Relaxed structures from a DFT study of an adlayer of MoCp on Si-terminated tetragonal MoSi2(112)

They can include metastable forms and reference structures, such as a clean host or a free molecule. Learned potentials proposed many of the starting structures, and made any amorphous part.

A slab (C5H5Mo25Si60), relaxed in rev-vdW-DF2 with the first 48 atoms held:
95
Lattice="12.8556 0 0 -3.222 9.6417 0 0 0 27.5" pbc="T T F"
Si 3.178 3.18 6
Si 9.606 3.18 6
Si -0.039 6.394 6
Si 6.389 6.394 6
Si 3.172 9.608 6
Si 9.6 9.608 6
Si 5.609 2.397 6.673
Si 12.036 2.397 6.673
Si 2.392 5.611 6.673
Si 8.82 5.611 6.673
Si -0.825 8.825 6.673
Si 5.603 8.825 6.673
Mo 1.581 1.583 7.321
Mo 8.009 1.583 7.321
Mo 4.793 4.797 7.321
Mo 11.22 4.797 7.321
Mo 1.576 8.011 7.321
Mo 8.004 8.011 7.321
Si 3.982 0.769 7.968
Si 10.41 0.769 7.968
Si 0.765 3.983 7.968
Si 7.193 3.983 7.968
Si 3.977 7.197 7.968
Si 10.404 7.197 7.968
Si 3.196 3.199 8.641
Si 9.624 3.199 8.641
Si -0.02 6.413 8.641
Si 6.407 6.413 8.641
Si 3.191 9.627 8.641
Si 9.619 9.627 8.641
Mo 5.597 2.385 9.289
Mo 12.024 2.385 9.289
Mo 2.38 5.599 9.289
Mo 8.808 5.599 9.289
Mo -0.836 8.813 9.289
Mo 5.591 8.813 9.289
Si 1.57 1.571 9.937
Si 7.997 1.571 9.937
Si 4.781 4.785 9.937
Si 11.209 4.785 9.937
Si 1.564 7.999 9.937
Si 7.992 7.999 9.937
Si 4 0.787 10.609
Si 10.428 0.787 10.609
Si 0.784 4.001 10.609
Si 7.212 4.001 10.609
Si 3.995 7.215 10.609
Si 10.423 7.215 10.609
Mo 9.607 9.614 11.243
Mo 3.186 3.189 11.299
Mo 9.624 3.195 11.282
Mo -0.029 6.421 11.275
Mo 6.395 6.4 11.258
Mo 3.193 9.611 11.256
Si 12.038 2.395 11.842
Si 2.371 5.623 11.85
Si 8.818 5.612 11.848
Si -0.821 8.822 11.845
Si 5.601 8.83 11.847
Si 5.609 2.383 11.852
Si 1.572 1.57 12.588
Si 4.809 4.792 12.688
Si 11.237 4.795 12.745
Si 7.994 7.991 12.706
Si 8.007 1.573 12.763
Si 1.583 8.015 12.763
Mo 4.024 0.804 13.168
Mo 10.453 0.793 13.17
Mo 0.8 4.015 13.174
Mo 7.223 4.025 13.174
Mo 4.024 7.236 13.172
Mo 10.429 7.23 13.163
Si 9.632 3.187 13.872
Si 0.001 6.4 13.876
Si 6.411 6.38 13.856
Si 3.202 9.616 13.858
Si 9.577 9.565 13.87
Si 3.153 3.102 14.031
Si -0.704 2.365 14.306
Si 5.691 2.419 14.324
Si 2.638 5.505 14.295
Si 8.91 5.642 14.332
Si 5.774 8.777 14.33
Si -0.824 8.9 14.312
Mo 1.536 1.521 15.168
C 2.721 1.89 17.137
C 0.409 2.001 17.149
H 3.77 2.177 17.139
C 1.608 2.783 17.111
H 1.661 3.869 17.084
C 0.784 0.622 17.178
C 2.213 0.555 17.18
H -0.605 2.387 17.225
H -3.118 9.416 17.22
H -0.413 9.291 17.265

A slab (C5H5Mo25Si60), relaxed in rev-vdW-DF2 with the first 48 atoms held:
95
Lattice="12.8556 0 0 -3.222 9.6417 0 0 0 27.5" pbc="T T F"
Si 3.178 3.18 6
Si 9.606 3.18 6
Si -0.039 6.394 6
Si 6.389 6.394 6
Si 3.172 9.608 6
Si 9.6 9.608 6
Si 5.609 2.397 6.673
Si 12.036 2.397 6.673
Si 2.392 5.611 6.673
Si 8.82 5.611 6.673
Si -0.825 8.825 6.673
Si 5.603 8.825 6.673
Mo 1.581 1.583 7.321
Mo 8.009 1.583 7.321
Mo 4.793 4.797 7.321
Mo 11.22 4.797 7.321
Mo 1.576 8.011 7.321
Mo 8.004 8.011 7.321
Si 3.982 0.769 7.968
Si 10.41 0.769 7.968
Si 0.765 3.983 7.968
Si 7.193 3.983 7.968
Si 3.977 7.197 7.968
Si 10.404 7.197 7.968
Si 3.196 3.199 8.641
Si 9.624 3.199 8.641
Si -0.02 6.413 8.641
Si 6.407 6.413 8.641
Si 3.191 9.627 8.641
Si 9.619 9.627 8.641
Mo 5.597 2.385 9.289
Mo 12.024 2.385 9.289
Mo 2.38 5.599 9.289
Mo 8.808 5.599 9.289
Mo -0.836 8.813 9.289
Mo 5.591 8.813 9.289
Si 1.57 1.571 9.937
Si 7.997 1.571 9.937
Si 4.781 4.785 9.937
Si 11.209 4.785 9.937
Si 1.564 7.999 9.937
Si 7.992 7.999 9.937
Si 4 0.787 10.609
Si 10.428 0.787 10.609
Si 0.784 4.001 10.609
Si 7.212 4.001 10.609
Si 3.995 7.215 10.609
Si 10.423 7.215 10.609
Mo -0.032 6.4 11.243
Mo 3.188 3.207 11.276
Mo 9.611 3.186 11.258
Mo 6.41 6.397 11.256
Mo 3.181 9.616 11.299
Mo 9.619 9.622 11.282
Si 5.587 2.41 11.85
Si 12.035 2.398 11.848
Si 2.396 5.608 11.844
Si 8.817 5.616 11.847
Si -0.823 8.823 11.842
Si 5.603 8.811 11.852
Si 1.567 7.997 12.588
Si 1.598 1.581 12.745
Si 8.026 1.578 12.687
Si 11.211 4.777 12.705
Si 4.8 4.801 12.763
Si 8.001 8 12.763
Mo 4.017 0.801 13.174
Mo 10.44 0.811 13.174
Mo 0.79 4.015 13.163
Mo 7.24 4.022 13.172
Mo -2.407 7.221 13.17
Mo 4.019 7.231 13.168
Si 3.218 3.186 13.876
Si 9.628 3.165 13.856
Si -0.061 6.35 13.87
Si 6.419 6.402 13.858
Si 9.627 9.614 13.872
Si 3.148 9.528 14.031
Si 5.859 2.288 14.294
Si -0.727 2.427 14.332
Si 8.994 5.561 14.329
Si 2.395 5.683 14.31
Si -0.706 8.791 14.307
Si 5.689 8.844 14.324
Mo 1.534 7.942 15.168
H 5.035 0.624 17.102
C 2.743 8.223 17.133
H 3.809 8.441 17.13
C 1.69 9.186 17.119
H -0.003 6.278 17.213
C 2.151 6.921 17.172
C 0.73 7.08 17.174
C 0.444 8.48 17.155
H -0.543 8.931 17.233
H 2.688 5.98 17.257

A slab (C5H5Mo25Si60), relaxed in rev-vdW-DF2 with the first 48 atoms held:
95
Lattice="12.8556 0 0 -3.222 9.6417 0 0 0 27.5" pbc="T T F"
Si 3.178 3.18 6
Si 9.606 3.18 6
Si -0.039 6.394 6
Si 6.389 6.394 6
Si 3.172 9.608 6
Si 9.6 9.608 6
Si 5.609 2.397 6.673
Si 12.036 2.397 6.673
Si 2.392 5.611 6.673
Si 8.82 5.611 6.673
Si -0.825 8.825 6.673
Si 5.603 8.825 6.673
Mo 1.581 1.583 7.321
Mo 8.009 1.583 7.321
Mo 4.793 4.797 7.321
Mo 11.22 4.797 7.321
Mo 1.576 8.011 7.321
Mo 8.004 8.011 7.321
Si 3.982 0.769 7.968
Si 10.41 0.769 7.968
Si 0.765 3.983 7.968
Si 7.193 3.983 7.968
Si 3.977 7.197 7.968
Si 10.404 7.197 7.968
Si 3.196 3.199 8.641
Si 9.624 3.199 8.641
Si -0.02 6.413 8.641
Si 6.407 6.413 8.641
Si 3.191 9.627 8.641
Si 9.619 9.627 8.641
Mo 5.597 2.385 9.289
Mo 12.024 2.385 9.289
Mo 2.38 5.599 9.289
Mo 8.808 5.599 9.289
Mo -0.836 8.813 9.289
Mo 5.591 8.813 9.289
Si 1.57 1.571 9.937
Si 7.997 1.571 9.937
Si 4.781 4.785 9.937
Si 11.209 4.785 9.937
Si 1.564 7.999 9.937
Si 7.992 7.999 9.937
Si 4 0.787 10.609
Si 10.428 0.787 10.609
Si 0.784 4.001 10.609
Si 7.212 4.001 10.609
Si 3.995 7.215 10.609
Si 10.423 7.215 10.609
Mo -0.032 6.4 11.242
Mo 3.187 3.207 11.275
Mo 9.611 3.186 11.258
Mo 6.41 6.398 11.256
Mo 3.181 9.616 11.299
Mo 9.619 9.623 11.282
Si 5.588 2.408 11.85
Si 12.038 2.396 11.848
Si 2.395 5.609 11.844
Si 8.819 5.614 11.847
Si -0.824 8.824 11.842
Si 5.604 8.81 11.851
Si 1.565 7.998 12.587
Si 8.024 1.58 12.688
Si 11.208 4.779 12.706
Si 1.596 1.582 12.751
Si 4.798 4.803 12.76
Si 8 8.004 12.764
Mo 4.018 0.8 13.173
Mo 10.44 0.812 13.175
Mo 0.791 4.017 13.163
Mo 7.239 4.022 13.172
Mo -2.409 7.219 13.168
Mo 4.018 7.232 13.169
Si 3.218 3.188 13.875
Si 9.62 3.177 13.856
Si -0.064 6.353 13.868
Si 6.413 6.41 13.858
Si 9.624 9.622 13.873
Si 3.142 9.535 14.033
Si 5.837 2.304 14.298
Si -0.767 2.468 14.332
Si 8.952 5.598 14.333
Si 2.39 5.689 14.31
Si -0.716 8.796 14.306
Si 5.661 8.874 14.323
Mo 1.527 7.948 15.166
H 4.95 0.638 17.099
C 2.725 8.267 17.134
H 3.782 8.52 17.133
C 1.64 9.196 17.118
H 0.042 6.235 17.21
C 2.175 6.948 17.171
C 0.749 7.061 17.172
C 0.418 8.451 17.152
H -0.584 8.868 17.231
H 2.742 6.024 17.254

A slab (C10H10Mo26Si60), relaxed in rev-vdW-DF2 with the first 48 atoms held:
106
Lattice="12.8556 0 0 -3.222 9.6417 0 0 0 27.5" pbc="T T F"
Si 3.178 3.18 6
Si 9.606 3.18 6
Si -0.039 6.394 6
Si 6.389 6.394 6
Si 3.172 9.608 6
Si 9.6 9.608 6
Si 5.609 2.397 6.673
Si 12.036 2.397 6.673
Si 2.392 5.611 6.673
Si 8.82 5.611 6.673
Si -0.825 8.825 6.673
Si 5.603 8.825 6.673
Mo 1.581 1.583 7.321
Mo 8.009 1.583 7.321
Mo 4.793 4.797 7.321
Mo 11.22 4.797 7.321
Mo 1.576 8.011 7.321
Mo 8.004 8.011 7.321
Si 3.982 0.769 7.968
Si 10.41 0.769 7.968
Si 0.765 3.983 7.968
Si 7.193 3.983 7.968
Si 3.977 7.197 7.968
Si 10.404 7.197 7.968
Si 3.196 3.199 8.641
Si 9.624 3.199 8.641
Si -0.02 6.413 8.641
Si 6.407 6.413 8.641
Si 3.191 9.627 8.641
Si 9.619 9.627 8.641
Mo 5.597 2.385 9.289
Mo 12.024 2.385 9.289
Mo 2.38 5.599 9.289
Mo 8.808 5.599 9.289
Mo -0.836 8.813 9.289
Mo 5.591 8.813 9.289
Si 1.57 1.571 9.937
Si 7.997 1.571 9.937
Si 4.781 4.785 9.937
Si 11.209 4.785 9.937
Si 1.564 7.999 9.937
Si 7.992 7.999 9.937
Si 4 0.787 10.609
Si 10.428 0.787 10.609
Si 0.784 4.001 10.609
Si 7.212 4.001 10.609
Si 3.995 7.215 10.609
Si 10.423 7.215 10.609
Mo -0.022 6.396 11.239
Mo 6.406 6.396 11.238
Mo 3.185 3.202 11.264
Mo 9.613 3.202 11.265
Mo 3.187 9.623 11.317
Mo 9.614 9.623 11.318
Si 5.586 2.405 11.849
Si 12.014 2.404 11.849
Si 2.397 5.604 11.841
Si 8.824 5.604 11.84
Si -0.831 8.809 11.854
Si 5.596 8.809 11.855
Si 1.561 8 12.597
Si 7.989 8 12.597
Si 1.61 1.583 12.704
Si 8.038 1.582 12.704
Si 4.784 4.785 12.733
Si 11.212 4.785 12.731
Mo 4.007 0.802 13.175
Mo 10.435 0.801 13.176
Mo 0.797 4.017 13.166
Mo 7.224 4.017 13.165
Mo -2.411 7.213 13.168
Mo 4.017 7.214 13.17
Si 3.206 3.174 13.868
Si 9.634 3.174 13.869
Si -0.077 6.361 13.882
Si 6.353 6.36 13.881
Si 3.153 9.543 14.034
Si 9.582 9.543 14.035
Si -0.621 2.34 14.299
Si 5.811 2.337 14.298
Si 2.387 5.698 14.309
Si 8.818 5.695 14.307
Si -0.724 8.821 14.321
Si 5.708 8.817 14.322
Mo 7.97 7.948 15.169
Mo 1.537 7.954 15.169
H 11.891 0.532 17.132
H 5.391 0.563 17.122
H -2.537 8.026 17.077
C 2.792 8.044 17.116
C 9.233 7.997 17.112
H 3.877 8.103 17.086
C 8.363 9.13 17.135
C 1.892 9.153 17.13
H 2.41 5.828 17.237
H 8.793 5.792 17.227
H -0.203 6.517 17.23
H 6.199 6.55 17.229
C 2.018 6.84 17.163
C 8.428 6.814 17.156
C 0.638 7.207 17.188
C 7.058 7.217 17.187
C 0.56 8.635 17.177
C 7.019 8.648 17.183
H -0.345 9.232 17.255
H 6.129 9.267 17.263

A slab (C10H10Mo26Si60), relaxed in rev-vdW-DF2 with the first 48 atoms held:
106
Lattice="12.8556 0 0 -3.222 9.6417 0 0 0 27.5" pbc="T T F"
Si 3.178 3.18 6
Si 9.606 3.18 6
Si -0.039 6.394 6
Si 6.389 6.394 6
Si 3.172 9.608 6
Si 9.6 9.608 6
Si 5.609 2.397 6.673
Si 12.036 2.397 6.673
Si 2.392 5.611 6.673
Si 8.82 5.611 6.673
Si -0.825 8.825 6.673
Si 5.603 8.825 6.673
Mo 1.581 1.583 7.321
Mo 8.009 1.583 7.321
Mo 4.793 4.797 7.321
Mo 11.22 4.797 7.321
Mo 1.576 8.011 7.321
Mo 8.004 8.011 7.321
Si 3.982 0.769 7.968
Si 10.41 0.769 7.968
Si 0.765 3.983 7.968
Si 7.193 3.983 7.968
Si 3.977 7.197 7.968
Si 10.404 7.197 7.968
Si 3.196 3.199 8.641
Si 9.624 3.199 8.641
Si -0.02 6.413 8.641
Si 6.407 6.413 8.641
Si 3.191 9.627 8.641
Si 9.619 9.627 8.641
Mo 5.597 2.385 9.289
Mo 12.024 2.385 9.289
Mo 2.38 5.599 9.289
Mo 8.808 5.599 9.289
Mo -0.836 8.813 9.289
Mo 5.591 8.813 9.289
Si 1.57 1.571 9.937
Si 7.997 1.571 9.937
Si 4.781 4.785 9.937
Si 11.209 4.785 9.937
Si 1.564 7.999 9.937
Si 7.992 7.999 9.937
Si 4 0.787 10.609
Si 10.428 0.787 10.609
Si 0.784 4.001 10.609
Si 7.212 4.001 10.609
Si 3.995 7.215 10.609
Si 10.423 7.215 10.609
Mo 3.181 3.181 11.232
Mo 9.622 3.207 11.27
Mo -0.009 6.405 11.274
Mo 6.389 6.396 11.266
Mo 3.19 9.637 11.293
Mo 9.604 9.613 11.284
Si 5.605 2.404 11.842
Si 12.023 2.393 11.847
Si 2.396 5.609 11.835
Si 8.807 5.607 11.855
Si -0.818 8.801 11.85
Si 5.594 8.811 11.861
Si 4.779 4.785 12.596
Si 7.989 7.998 12.6
Si 1.566 1.582 12.663
Si 8.025 1.597 12.742
Si 11.21 4.81 12.747
Si 1.58 8.008 12.78
Mo 4.009 0.804 13.161
Mo 10.438 0.806 13.169
Mo 0.798 4.001 13.157
Mo 7.218 4.022 13.184
Mo 4.017 7.215 13.186
Mo 10.431 7.233 13.169
Si 3.137 3.136 13.834
Si 9.613 3.21 13.874
Si -0.045 6.425 13.873
Si 3.208 9.623 13.88
Si 9.554 9.611 13.964
Si 6.303 6.316 14.159
Si -0.781 2.483 14.314
Si 5.605 2.481 14.3
Si 2.464 5.594 14.285
Si 8.768 5.754 14.321
Si 5.744 8.781 14.334
Si -0.901 9.053 14.305
Mo 4.655 4.684 15.189
Mo 8.046 8.039 15.203
H -0.054 0.579 16.759
H -2.263 7.715 16.838
H 3.061 2.683 16.872
C 9.014 9.306 16.921
C 3.706 3.551 16.995
C 9.551 7.987 16.989
C 3.281 4.912 17.059
H 2.248 5.256 17.065
H 10.138 0.414 17.187
H 5.741 2.63 17.235
C 5.126 3.523 17.161
C 4.444 5.729 17.242
C 7.61 9.22 17.16
C 5.582 4.869 17.313
H 4.431 6.812 17.321
C 8.486 7.085 17.291
C 7.285 7.847 17.395
H 6.612 5.167 17.468
H 8.598 6.017 17.461
H 6.304 7.471 17.656

A slab (C10H10Mo26Si60), relaxed in rev-vdW-DF2 with the first 48 atoms held:
106
Lattice="12.8556 0 0 -3.222 9.6417 0 0 0 27.5" pbc="T T F"
Si 3.178 3.18 6
Si 9.606 3.18 6
Si -0.039 6.394 6
Si 6.389 6.394 6
Si 3.172 9.608 6
Si 9.6 9.608 6
Si 5.609 2.397 6.673
Si 12.036 2.397 6.673
Si 2.392 5.611 6.673
Si 8.82 5.611 6.673
Si -0.825 8.825 6.673
Si 5.603 8.825 6.673
Mo 1.581 1.583 7.321
Mo 8.009 1.583 7.321
Mo 4.793 4.797 7.321
Mo 11.22 4.797 7.321
Mo 1.576 8.011 7.321
Mo 8.004 8.011 7.321
Si 3.982 0.769 7.968
Si 10.41 0.769 7.968
Si 0.765 3.983 7.968
Si 7.193 3.983 7.968
Si 3.977 7.197 7.968
Si 10.404 7.197 7.968
Si 3.196 3.199 8.641
Si 9.624 3.199 8.641
Si -0.02 6.413 8.641
Si 6.407 6.413 8.641
Si 3.191 9.627 8.641
Si 9.619 9.627 8.641
Mo 5.597 2.385 9.289
Mo 12.024 2.385 9.289
Mo 2.38 5.599 9.289
Mo 8.808 5.599 9.289
Mo -0.836 8.813 9.289
Mo 5.591 8.813 9.289
Si 1.57 1.571 9.937
Si 7.997 1.571 9.937
Si 4.781 4.785 9.937
Si 11.209 4.785 9.937
Si 1.564 7.999 9.937
Si 7.992 7.999 9.937
Si 4 0.787 10.609
Si 10.428 0.787 10.609
Si 0.784 4.001 10.609
Si 7.212 4.001 10.609
Si 3.995 7.215 10.609
Si 10.423 7.215 10.609
Mo 3.195 3.182 11.239
Mo 9.623 3.182 11.238
Mo -0.025 6.409 11.318
Mo 6.403 6.409 11.317
Mo 3.18 9.63 11.264
Mo 9.607 9.63 11.265
Si 5.613 2.39 11.841
Si 12.041 2.39 11.841
Si -0.847 8.832 11.849
Si 5.58 8.833 11.849
Si 2.385 5.595 11.854
Si 8.813 5.595 11.854
Si 4.777 4.786 12.597
Si 11.206 4.786 12.597
Si 1.573 1.571 12.732
Si 8 1.571 12.733
Si 1.605 8.011 12.703
Si 8.033 8.01 12.704
Mo 4.013 0.803 13.166
Mo 10.44 0.803 13.165
Mo 0.806 3.999 13.169
Mo 7.234 4 13.169
Mo 4.002 7.229 13.175
Mo 10.429 7.229 13.176
Si 3.14 3.147 13.883
Si 9.569 3.147 13.88
Si 3.201 9.601 13.868
Si 9.628 9.602 13.869
Si -0.058 6.33 14.035
Si 6.371 6.328 14.033
Si -0.823 2.48 14.307
Si 5.605 2.485 14.309
Si 2.493 5.606 14.321
Si 8.925 5.603 14.322
Si -0.625 8.767 14.298
Si 5.807 8.764 14.298
Mo 4.752 4.742 15.169
Mo 11.188 4.734 15.169
C -0.402 4.703 17.112
H 0.684 4.659 17.071
C 5.998 4.91 17.118
H 7.078 5.035 17.093
C -1.194 5.89 17.138
C 5.033 5.963 17.125
H -0.821 6.912 17.136
H 5.248 7.029 17.111
H 11.87 2.531 17.227
H 5.749 2.677 17.241
H 3.099 3.207 17.232
H 9.333 3.459 17.233
C 11.573 3.575 17.157
C 5.297 3.663 17.166
C 3.897 3.946 17.188
C 10.234 4.067 17.189
C 3.734 5.367 17.173
C 10.289 5.497 17.184
H 2.794 5.909 17.255
H 9.441 6.174 17.257

A slab (C10H10Mo26Si60), relaxed in rev-vdW-DF2 with the first 48 atoms held:
106
Lattice="12.8556 0 0 -3.222 9.6417 0 0 0 27.5" pbc="T T F"
Si 3.178 3.18 6
Si 9.606 3.18 6
Si -0.039 6.394 6
Si 6.389 6.394 6
Si 3.172 9.608 6
Si 9.6 9.608 6
Si 5.609 2.397 6.673
Si 12.036 2.397 6.673
Si 2.392 5.611 6.673
Si 8.82 5.611 6.673
Si -0.825 8.825 6.673
Si 5.603 8.825 6.673
Mo 1.581 1.583 7.321
Mo 8.009 1.583 7.321
Mo 4.793 4.797 7.321
Mo 11.22 4.797 7.321
Mo 1.576 8.011 7.321
Mo 8.004 8.011 7.321
Si 3.982 0.769 7.968
Si 10.41 0.769 7.968
Si 0.765 3.983 7.968
Si 7.193 3.983 7.968
Si 3.977 7.197 7.968
Si 10.404 7.197 7.968
Si 3.196 3.199 8.641
Si 9.624 3.199 8.641
Si -0.02 6.413 8.641
Si 6.407 6.413 8.641
Si 3.191 9.627 8.641
Si 9.619 9.627 8.641
Mo 5.597 2.385 9.289
Mo 12.024 2.385 9.289
Mo 2.38 5.599 9.289
Mo 8.808 5.599 9.289
Mo -0.836 8.813 9.289
Mo 5.591 8.813 9.289
Si 1.57 1.571 9.937
Si 7.997 1.571 9.937
Si 4.781 4.785 9.937
Si 11.209 4.785 9.937
Si 1.564 7.999 9.937
Si 7.992 7.999 9.937
Si 4 0.787 10.609
Si 10.428 0.787 10.609
Si 0.784 4.001 10.609
Si 7.212 4.001 10.609
Si 3.995 7.215 10.609
Si 10.423 7.215 10.609
Mo -0.022 6.396 11.238
Mo 6.406 6.396 11.239
Mo 3.185 3.202 11.264
Mo 9.613 3.202 11.265
Mo 3.187 9.623 11.317
Mo 9.614 9.623 11.317
Si 5.586 2.405 11.849
Si 12.014 2.405 11.849
Si 2.397 5.604 11.841
Si 8.824 5.604 11.841
Si -0.831 8.809 11.854
Si 5.596 8.809 11.855
Si 1.561 8 12.597
Si 7.989 8 12.597
Si 1.61 1.583 12.703
Si 8.038 1.582 12.703
Si 4.784 4.785 12.733
Si 11.212 4.785 12.732
Mo 4.007 0.802 13.175
Mo 10.435 0.801 13.176
Mo 0.797 4.017 13.165
Mo 7.224 4.017 13.165
Mo -2.41 7.213 13.169
Mo 4.017 7.214 13.17
Si 3.206 3.173 13.868
Si 9.634 3.174 13.869
Si -0.076 6.361 13.882
Si 6.353 6.36 13.882
Si 3.154 9.543 14.034
Si 9.582 9.543 14.033
Si -0.618 2.338 14.299
Si 5.811 2.337 14.298
Si 2.389 5.696 14.308
Si 8.818 5.695 14.307
Si -0.721 8.819 14.321
Si 5.708 8.817 14.323
Mo 7.971 7.949 15.169
Mo 1.54 7.952 15.169
H 5.438 0.547 17.124
H 11.887 0.541 17.124
H -2.53 8.045 17.071
C 2.799 8.017 17.114
C 9.24 8.01 17.109
H 3.885 8.057 17.081
C 1.919 9.142 17.131
C 8.364 9.137 17.131
H 2.377 5.809 17.234
H 8.813 5.803 17.229
H -0.222 6.545 17.231
H 6.215 6.546 17.238
C 2.004 6.827 17.161
C 8.441 6.822 17.158
C 0.631 7.219 17.188
C 7.07 7.218 17.192
C 0.579 8.649 17.179
C 7.022 8.648 17.184
H -0.316 9.262 17.257
H 6.129 9.263 17.265

A slab (C15H15Mo27Si60), relaxed in rev-vdW-DF2 with the first 48 atoms held:
117
Lattice="12.8556 0 0 -3.222 9.6417 0 0 0 27.5" pbc="T T F"
Si 3.178 3.18 6
Si 9.606 3.18 6
Si -0.039 6.394 6
Si 6.389 6.394 6
Si 3.172 9.608 6
Si 9.6 9.608 6
Si 5.609 2.397 6.673
Si 12.036 2.397 6.673
Si 2.392 5.611 6.673
Si 8.82 5.611 6.673
Si -0.825 8.825 6.673
Si 5.603 8.825 6.673
Mo 1.581 1.583 7.321
Mo 8.009 1.583 7.321
Mo 4.793 4.797 7.321
Mo 11.22 4.797 7.321
Mo 1.576 8.011 7.321
Mo 8.004 8.011 7.321
Si 3.982 0.769 7.968
Si 10.41 0.769 7.968
Si 0.765 3.983 7.968
Si 7.193 3.983 7.968
Si 3.977 7.197 7.968
Si 10.404 7.197 7.968
Si 3.196 3.199 8.641
Si 9.624 3.199 8.641
Si -0.02 6.413 8.641
Si 6.407 6.413 8.641
Si 3.191 9.627 8.641
Si 9.619 9.627 8.641
Mo 5.597 2.385 9.289
Mo 12.024 2.385 9.289
Mo 2.38 5.599 9.289
Mo 8.808 5.599 9.289
Mo -0.836 8.813 9.289
Mo 5.591 8.813 9.289
Si 1.57 1.571 9.937
Si 7.997 1.571 9.937
Si 4.781 4.785 9.937
Si 11.209 4.785 9.937
Si 1.564 7.999 9.937
Si 7.992 7.999 9.937
Si 4 0.787 10.609
Si 10.428 0.787 10.609
Si 0.784 4.001 10.609
Si 7.212 4.001 10.609
Si 3.995 7.215 10.609
Si 10.423 7.215 10.609
Mo 9.633 3.185 11.241
Mo 9.598 9.626 11.227
Mo 3.186 3.182 11.258
Mo -0.016 6.419 11.316
Mo 6.394 6.404 11.297
Mo 3.192 9.628 11.26
Si 8.814 5.592 11.842
Si -0.847 8.836 11.829
Si 5.607 2.383 11.855
Si 12.04 2.383 11.907
Si 2.377 5.585 11.873
Si 5.582 8.837 11.855
Si 1.564 1.582 12.612
Si 4.772 4.786 12.602
Si 11.234 4.783 12.6
Si 1.595 8.02 12.72
Si 8.02 8.009 12.67
Si 8.006 1.579 12.763
Mo 10.415 7.226 13.138
Mo 4.015 0.812 13.162
Mo 10.448 0.8 13.167
Mo 0.797 3.988 13.215
Mo 7.228 4.001 13.164
Mo 4.001 7.229 13.17
Si 9.617 3.16 13.878
Si 3.181 9.602 13.863
Si 9.579 9.575 13.856
Si -0.068 6.372 14.002
Si 6.396 6.357 13.964
Si 3.101 3.098 14.146
Si -0.762 8.85 14.248
Si 5.563 2.536 14.324
Si 2.514 5.596 14.337
Si 8.907 5.612 14.292
Si 5.83 8.77 14.306
Si -0.748 2.45 14.489
Mo 1.561 1.372 15.196
Mo 4.817 4.85 15.192
Mo 11.16 4.834 15.163
H 6.912 6.498 16.75
H 4.362 7.37 16.835
H -0.653 8.525 16.788
C 6.034 5.877 16.914
H 10.207 7.135 16.926
H 9.537 9.109 16.924
C -1.096 9.513 16.88
C 0.733 0.165 17.017
H 3.936 1.174 17.043
C 10.671 6.161 17.032
C 4.687 6.344 16.985
H 0.026 6.603 17.008
C 2.854 1.087 17.091
C -0.789 5.886 17.062
H 6.883 3.808 17.166
H 0.329 3.975 17.194
C -0.627 4.48 17.183
C 6.021 4.47 17.152
H 8.889 4.809 17.248
C 9.967 4.923 17.172
C 0.608 1.541 17.349
C 10.928 3.878 17.266
C 3.843 5.23 17.285
C 1.913 2.115 17.396
H 10.693 2.825 17.405
C 4.67 4.072 17.391
H 2.77 5.281 17.456
H -0.324 2.025 17.603
H 2.152 3.139 17.658
H 4.354 3.074 17.66
